Relaxed structures: Pnnm CaCl2(010) on Imma SiB3(100)

3 cells of CaCl2(010) on 1 of SiB3(100), with [100] along [001]; the film is strained by +0.9% and −0.1% in the plane and −0.6% along its normal. The learned potential PET-MAD placed the film on the substrate, for up to three pairs of terminations. DFT then relaxed up to 6 Å on each side of the interface, with the rest of the substrate held and the rest of the film rigid, and the same atoms of each slab alone.

The interface (144 B, 18 Ca, 36 Cl and 48 Si atoms), relaxed in r2SCAN+rVV10:
246
Lattice="6.1996 0 0 0 12.5422 0 0 0 57.6" pbc="T T F"
Si 5.349 9.391 6.845
Si 0.878 3.12 6.859
B 5.392 0.054 7.328
B 5.416 6.2 7.325
B 0.81 6.325 7.333
B 0.786 12.472 7.329
B 0.09 1.461 7.717
B 0.117 4.791 7.728
B 6.113 7.732 7.718
B 6.087 11.064 7.726
B 1.468 0.83 8.623
B 4.787 1.018 8.602
Si 3.071 1.993 8.626
Si 3.091 4.279 8.648
B 4.809 5.244 8.604
B 1.488 5.439 8.635
B 4.734 7.1 8.621
B 1.415 7.292 8.605
Si 3.13 8.266 8.62
Si 3.109 10.549 8.647
B 1.392 11.515 8.606
B 4.713 11.708 8.629
B 0.035 1.424 9.552
B 0.052 4.848 9.559
B 6.164 7.695 9.552
B 6.149 11.119 9.557
B 5.236 0.046 10.067
B 5.247 6.225 10.066
B 0.963 6.318 10.069
B 0.952 12.495 10.066
Si 0.398 3.131 10.601
Si 5.808 9.403 10.601
Si 2.701 3.131 10.896
Si 3.504 9.402 10.894
B 4.063 0.028 11.33
B 4.067 6.243 11.329
B 2.137 6.299 11.331
B 2.132 12.514 11.329
B 3.08 1.409 11.875
B 3.081 4.861 11.874
B 3.12 7.68 11.875
B 3.12 11.132 11.874
B 1.681 0.869 12.791
B 4.488 0.934 12.791
Si 6.184 1.94 12.791
Si 6.184 4.332 12.791
B 4.488 5.337 12.791
B 1.681 5.402 12.791
B 4.519 7.14 12.791
B 1.712 7.205 12.791
Si 0.016 8.211 12.791
Si 0.016 10.603 12.791
B 1.712 11.608 12.791
B 4.519 11.673 12.791
B 3.084 1.414 13.717
B 3.084 4.857 13.717
B 3.116 7.685 13.717
B 3.116 11.128 13.717
B 4.062 0.02 14.254
B 2.137 6.291 14.254
B 4.062 6.251 14.254
B 2.137 12.522 14.254
Si 2.706 3.136 14.727
Si 3.494 9.407 14.727
Si 0.394 3.136 15.031
Si 5.806 9.407 15.031
B 5.237 0.02 15.504
B 0.963 6.291 15.504
B 5.237 6.251 15.504
B 0.963 12.522 15.504
B 0.016 1.414 16.041
B 0.016 4.857 16.041
B 6.184 7.685 16.041
B 6.184 11.128 16.041
B 1.419 0.869 16.967
B 4.812 0.934 16.967
Si 3.116 1.94 16.967
Si 3.116 4.332 16.967
B 4.812 5.337 16.967
B 1.419 5.402 16.967
B 4.781 7.14 16.967
B 1.388 7.205 16.967
Si 3.084 8.211 16.967
Si 3.084 10.603 16.967
B 1.388 11.608 16.967
B 4.781 11.673 16.967
B 0.016 1.414 17.894
B 0.016 4.857 17.894
B 6.184 7.685 17.894
B 6.184 11.128 17.894
B 5.237 0.02 18.43
B 0.963 6.291 18.43
B 5.237 6.251 18.43
B 0.963 12.522 18.43
Si 0.394 3.136 18.903
Si 5.806 9.407 18.903
Si 2.706 3.136 19.208
Si 3.494 9.407 19.208
B 4.062 0.02 19.681
B 2.137 6.291 19.681
B 4.062 6.251 19.681
B 2.137 12.522 19.681
B 3.084 1.414 20.217
B 3.084 4.857 20.217
B 3.116 7.685 20.217
B 3.116 11.128 20.217
B 1.681 0.869 21.143
B 4.488 0.934 21.143
Si 6.184 1.94 21.143
Si 6.184 4.332 21.143
B 4.488 5.337 21.143
B 1.681 5.402 21.143
B 4.519 7.14 21.143
B 1.712 7.205 21.143
Si 0.016 8.211 21.143
Si 0.016 10.603 21.143
B 1.712 11.608 21.143
B 4.519 11.673 21.143
B 3.084 1.414 22.07
B 3.084 4.857 22.07
B 3.116 7.685 22.07
B 3.116 11.128 22.07
B 4.062 0.02 22.606
B 2.137 6.291 22.606
B 4.062 6.251 22.606
B 2.137 12.522 22.606
Si 2.706 3.136 23.079
Si 3.494 9.407 23.079
Si 0.394 3.136 23.384
Si 5.806 9.407 23.384
B 5.237 0.02 23.857
B 0.963 6.291 23.857
B 5.237 6.251 23.857
B 0.963 12.522 23.857
B 0.016 1.414 24.393
B 0.016 4.857 24.393
B 6.184 7.685 24.393
B 6.184 11.128 24.393
B 1.419 0.869 25.32
B 4.812 0.934 25.32
Si 3.116 1.94 25.32
Si 3.116 4.332 25.32
B 4.812 5.337 25.32
B 1.419 5.402 25.32
B 4.781 7.14 25.32
B 1.388 7.205 25.32
Si 3.084 8.211 25.32
Si 3.084 10.603 25.32
B 1.388 11.608 25.32
B 4.781 11.673 25.32
B 0.018 1.423 26.234
B 0.018 4.849 26.234
B 6.181 7.683 26.242
B 6.181 11.131 26.242
B 5.234 0.031 26.782
B 5.234 6.24 26.782
B 0.958 6.284 26.789
B 0.958 12.53 26.789
Si 5.816 9.407 27.238
Si 0.355 3.136 27.256
Si 3.501 9.407 27.547
Si 2.675 3.136 27.588
B 4.066 0.041 28.044
B 4.066 6.23 28.044
B 2.13 6.286 28.071
B 2.13 12.527 28.071
B 3.061 1.417 28.605
B 3.062 4.854 28.605
B 3.125 7.676 28.551
B 3.124 11.137 28.551
B 4.503 0.947 29.525
Si 6.188 2.008 29.53
Si 6.188 4.263 29.53
B 4.503 5.325 29.525
B 4.552 7.131 29.488
B 1.708 7.238 29.511
Si 0.006 8.269 29.492
Si 0.005 10.544 29.493
B 1.707 11.575 29.511
B 4.551 11.682 29.488
B 1.644 0.859 29.558
B 1.645 5.412 29.558
B 3.176 7.751 30.367
B 3.175 11.063 30.367
B 3.07 1.45 30.457
B 3.071 4.822 30.457
B 3.973 0.001 30.885
B 3.975 6.27 30.885
B 2.257 6.358 30.945
B 2.255 12.456 30.945
Si 3.769 9.407 31.347
Si 3.332 3.136 31.588
Cl 1.279 6.686 32.528
Cl 1.275 12.129 32.528
Cl 1.299 3.138 32.797
Ca 5.376 1.27 33.335
Ca 5.377 5.01 33.337
Ca 5.598 9.413 33.648
Cl 4.401 7.228 34.642
Cl 4.399 11.595 34.641
Cl 4.566 3.139 35.085
Cl 1.409 9.411 35.403
Cl 1.103 1 35.625
Cl 1.103 5.279 35.625
Ca 2.409 3.139 36.712
Ca 2.542 7.271 36.746
Ca 2.542 11.551 36.747
Cl 3.916 1.049 37.812
Cl 3.916 5.23 37.812
Cl 3.916 9.411 37.812
Cl 0.816 3.137 38.886
Cl 0.816 7.318 38.886
Cl 0.816 11.499 38.886
Ca 5.602 1.049 39.957
Ca 5.602 5.229 39.957
Ca 5.602 9.41 39.957
Cl 4.183 3.14 41.023
Cl 4.183 7.32 41.023
Cl 4.183 11.501 41.023
Cl 1.082 1.051 42.11
Cl 1.082 5.232 42.11
Cl 1.082 9.413 42.11
Ca 2.502 3.141 43.176
Ca 2.502 7.322 43.176
Ca 2.502 11.503 43.176
Cl 3.916 1.049 44.247
Cl 3.916 5.23 44.247
Cl 3.916 9.411 44.247
Cl 0.816 3.137 45.321
Cl 0.816 7.318 45.321
Cl 0.816 11.499 45.321
Ca 5.603 1.048 46.384
Ca 5.603 5.229 46.384
Ca 5.603 9.41 46.384
Cl 4.117 3.138 47.374
Cl 4.117 7.319 47.374
Cl 4.117 11.5 47.374
Cl 0.958 1.043 48.611
Cl 0.958 5.223 48.611
Cl 0.958 9.404 48.611
Ca 2.55 3.133 49.568
Ca 2.55 7.313 49.568
Ca 2.55 11.494 49.568
Cl 3.588 1.042 50.845
Cl 3.588 5.222 50.845
Cl 3.588 9.403 50.845

The strained slab of Pnnm CaCl2(010) alone (18 Ca and 36 Cl atoms), relaxed in r2SCAN+rVV10:
54
Lattice="6.1996 0 0 0 12.5422 0 0 0 32" pbc="T T F"
Cl 0.599 3.133 6.727
Cl 0.599 7.315 6.729
Cl 0.603 11.497 6.733
Ca 5.751 1.045 7.995
Ca 5.751 5.224 7.994
Ca 5.752 9.407 7.995
Cl 4.156 3.139 8.944
Cl 4.152 7.317 8.941
Cl 4.15 11.498 8.938
Cl 1.114 1.053 10.192
Cl 1.116 5.232 10.19
Cl 1.114 9.414 10.192
Ca 2.603 3.144 11.176
Ca 2.603 7.324 11.175
Ca 2.603 11.504 11.175
Cl 4.016 1.052 12.24
Cl 4.016 5.232 12.24
Cl 4.016 9.413 12.24
Cl 0.916 3.14 13.314
Cl 0.916 7.321 13.314
Cl 0.916 11.501 13.314
Ca 5.702 1.051 14.384
Ca 5.702 5.232 14.384
Ca 5.702 9.412 14.384
Cl 4.283 3.142 15.451
Cl 4.283 7.323 15.451
Cl 4.283 11.504 15.451
Cl 1.182 1.054 16.538
Cl 1.182 5.234 16.538
Cl 1.182 9.415 16.538
Ca 2.602 3.144 17.604
Ca 2.602 7.324 17.604
Ca 2.602 11.505 17.604
Cl 4.016 1.052 18.675
Cl 4.016 5.232 18.675
Cl 4.016 9.413 18.675
Cl 0.916 3.14 19.749
Cl 0.916 7.321 19.749
Cl 0.916 11.501 19.749
Ca 5.703 1.051 20.811
Ca 5.703 5.231 20.811
Ca 5.703 9.412 20.811
Cl 4.217 3.141 21.802
Cl 4.217 7.321 21.802
Cl 4.217 11.502 21.802
Cl 1.058 1.045 23.039
Cl 1.058 5.226 23.039
Cl 1.058 9.407 23.039
Ca 2.65 3.135 23.996
Ca 2.65 7.316 23.996
Ca 2.65 11.497 23.996
Cl 3.688 1.044 25.273
Cl 3.688 5.225 25.273
Cl 3.688 9.405 25.273

The interface (144 B, 18 Ca, 36 Cl and 48 Si atoms), relaxed in r2SCAN+rVV10:
246
Lattice="6.1996 0 0 0 12.5422 0 0 0 57.6" pbc="T T F"
Si 3.209 9.412 6.569
Si 5.437 9.404 7.106
B 0.766 0.062 7.485
B 5.363 0.109 7.538
B 0.764 6.2 7.483
B 5.361 6.152 7.538
B 6.125 7.674 7.853
B 6.126 11.131 7.855
B 0.007 1.439 8.002
B 0.007 4.824 8
Si 3.087 8.169 8.592
Si 3.088 10.624 8.63
B 1.453 0.928 8.794
B 4.759 1.021 8.849
Si 3.089 2.025 8.827
Si 3.087 4.229 8.832
B 4.755 5.235 8.847
B 1.454 5.333 8.794
B 4.716 7.076 8.821
B 1.397 7.182 8.754
B 1.399 11.622 8.757
B 4.718 11.726 8.822
B 6.17 7.659 9.691
B 6.172 11.147 9.695
B 0.025 1.46 9.768
B 0.023 4.801 9.766
B 0.966 6.275 10.241
B 0.968 12.529 10.243
B 5.245 0.045 10.271
B 5.244 6.218 10.268
Si 5.812 9.402 10.717
Si 0.419 3.131 10.814
Si 3.485 9.407 10.974
Si 2.733 3.134 11.088
B 4.063 0.021 11.515
B 4.062 6.246 11.514
B 2.141 6.293 11.504
B 2.143 12.517 11.505
B 3.12 7.692 12.036
B 3.121 11.119 12.041
B 3.083 1.411 12.063
B 3.082 4.859 12.065
B 1.681 0.869 12.968
B 4.488 0.934 12.968
Si 6.184 1.94 12.968
Si 6.184 4.332 12.968
B 4.488 5.337 12.968
B 1.681 5.402 12.968
B 4.519 7.14 12.968
B 1.712 7.205 12.968
Si 0.016 8.211 12.968
Si 0.016 10.603 12.968
B 1.712 11.608 12.968
B 4.519 11.673 12.968
B 3.084 1.414 13.894
B 3.084 4.857 13.894
B 3.116 7.685 13.894
B 3.116 11.128 13.894
B 4.062 0.02 14.431
B 2.137 6.291 14.431
B 4.062 6.251 14.431
B 2.137 12.522 14.431
Si 2.706 3.136 14.904
Si 3.494 9.407 14.904
Si 0.394 3.136 15.208
Si 5.806 9.407 15.208
B 5.237 0.02 15.681
B 0.963 6.291 15.681
B 5.237 6.251 15.681
B 0.963 12.522 15.681
B 0.016 1.414 16.218
B 0.016 4.857 16.218
B 6.184 7.685 16.218
B 6.184 11.128 16.218
B 1.419 0.869 17.144
B 4.812 0.934 17.144
Si 3.116 1.94 17.144
Si 3.116 4.332 17.144
B 4.812 5.337 17.144
B 1.419 5.402 17.144
B 4.781 7.14 17.144
B 1.388 7.205 17.144
Si 3.084 8.211 17.144
Si 3.084 10.603 17.144
B 1.388 11.608 17.144
B 4.781 11.673 17.144
B 0.016 1.414 18.07
B 0.016 4.857 18.07
B 6.184 7.685 18.07
B 6.184 11.128 18.07
B 5.237 0.02 18.607
B 0.963 6.291 18.607
B 5.237 6.251 18.607
B 0.963 12.522 18.607
Si 0.394 3.136 19.08
Si 5.806 9.407 19.08
Si 2.706 3.136 19.384
Si 3.494 9.407 19.384
B 4.062 0.02 19.857
B 2.137 6.291 19.857
B 4.062 6.251 19.857
B 2.137 12.522 19.857
B 3.084 1.414 20.394
B 3.084 4.857 20.394
B 3.116 7.685 20.394
B 3.116 11.128 20.394
B 1.681 0.869 21.32
B 4.488 0.934 21.32
Si 6.184 1.94 21.32
Si 6.184 4.332 21.32
B 4.488 5.337 21.32
B 1.681 5.402 21.32
B 4.519 7.14 21.32
B 1.712 7.205 21.32
Si 0.016 8.211 21.32
Si 0.016 10.603 21.32
B 1.712 11.608 21.32
B 4.519 11.673 21.32
B 3.084 1.414 22.247
B 3.084 4.857 22.247
B 3.116 7.685 22.247
B 3.116 11.128 22.247
B 4.062 0.02 22.783
B 2.137 6.291 22.783
B 4.062 6.251 22.783
B 2.137 12.522 22.783
Si 2.706 3.136 23.256
Si 3.494 9.407 23.256
Si 0.394 3.136 23.561
Si 5.806 9.407 23.561
B 5.237 0.02 24.034
B 0.963 6.291 24.034
B 5.237 6.251 24.034
B 0.963 12.522 24.034
B 0.016 1.414 24.57
B 0.016 4.857 24.57
B 6.184 7.685 24.57
B 6.184 11.128 24.57
B 1.419 0.869 25.497
B 4.812 0.934 25.497
Si 3.116 1.94 25.497
Si 3.116 4.332 25.497
B 4.812 5.337 25.497
B 1.419 5.402 25.497
B 4.781 7.14 25.497
B 1.388 7.205 25.497
Si 3.084 8.211 25.497
Si 3.084 10.603 25.497
B 1.388 11.608 25.497
B 4.781 11.673 25.497
B 0.023 1.429 26.434
B 0.023 4.843 26.437
B 6.187 7.694 26.403
B 6.188 11.13 26.412
B 0.965 6.295 26.949
B 5.247 0.025 26.968
B 5.259 6.257 26.954
B 0.969 12.527 26.965
Si 5.856 9.415 27.407
Si 0.36 3.131 27.512
Si 3.55 9.429 27.691
Si 2.691 3.136 27.784
B 2.147 6.327 28.186
B 4.099 6.277 28.207
B 2.135 12.51 28.242
B 4.095 0.018 28.255
B 3.107 4.91 28.737
B 3.135 7.724 28.684
B 3.131 11.116 28.734
B 3.088 1.392 28.817
B 1.698 7.265 29.628
B 1.667 0.782 29.737
B 4.526 5.394 29.686
B 1.689 5.499 29.665
B 4.569 7.191 29.655
Si 0.024 8.297 29.665
Si 0.018 10.523 29.681
B 1.687 11.563 29.688
B 4.567 11.643 29.704
B 4.513 0.898 29.75
Si 0.015 1.9 29.868
Si 0.031 4.402 29.905
B 3.07 4.929 30.544
B 3.114 7.685 30.452
B 3.116 11.117 30.505
B 3.045 1.363 30.648
Si 2.318 3.206 31.147
B 3.96 6.327 31.088
B 2.198 6.394 31.118
B 3.952 12.495 31.144
B 2.183 12.414 31.235
Cl 3.286 9.399 31.489
Si 0.093 3.152 31.879
Cl 4.847 6.475 32.723
Cl 4.757 12.351 32.837
Ca 2.487 1.726 33.548
Ca 2.297 10.779 33.605
Ca 2.228 6.251 33.748
Cl 1.071 8.558 34.645
Cl 1.397 4.024 34.99
Cl 1.311 0.06 35.199
Cl 4.326 2.133 35.61
Cl 4.19 10.488 35.687
Cl 4.096 6.355 35.927
Ca 5.567 4.234 36.875
Ca 5.553 8.434 36.895
Ca 5.483 0.062 36.953
Cl 0.74 2.151 37.985
Cl 0.74 6.331 37.985
Cl 0.74 10.512 37.985
Cl 3.84 0.058 39.059
Cl 3.84 4.239 39.059
Cl 3.84 8.419 39.059
Ca 2.426 2.15 40.13
Ca 2.426 6.331 40.13
Ca 2.426 10.511 40.13
Cl 1.007 0.06 41.197
Cl 1.007 4.241 41.197
Cl 1.007 8.422 41.197
Cl 4.106 2.152 42.283
Cl 4.106 6.333 42.283
Cl 4.106 10.514 42.283
Ca 5.526 0.062 43.349
Ca 5.526 4.243 43.349
Ca 5.526 8.423 43.349
Cl 0.74 2.151 44.42
Cl 0.74 6.331 44.42
Cl 0.74 10.512 44.42
Cl 3.84 0.058 45.494
Cl 3.84 4.239 45.494
Cl 3.84 8.419 45.494
Ca 2.427 2.149 46.557
Ca 2.427 6.33 46.557
Ca 2.427 10.511 46.557
Cl 0.942 0.059 47.547
Cl 0.942 4.24 47.547
Cl 0.942 8.42 47.547
Cl 3.982 2.144 48.784
Cl 3.982 6.325 48.784
Cl 3.982 10.506 48.784
Ca 5.574 0.053 49.742
Ca 5.574 4.234 49.742
Ca 5.574 8.415 49.742
Cl 0.412 2.143 51.019
Cl 0.412 6.324 51.019
Cl 0.412 10.504 51.019
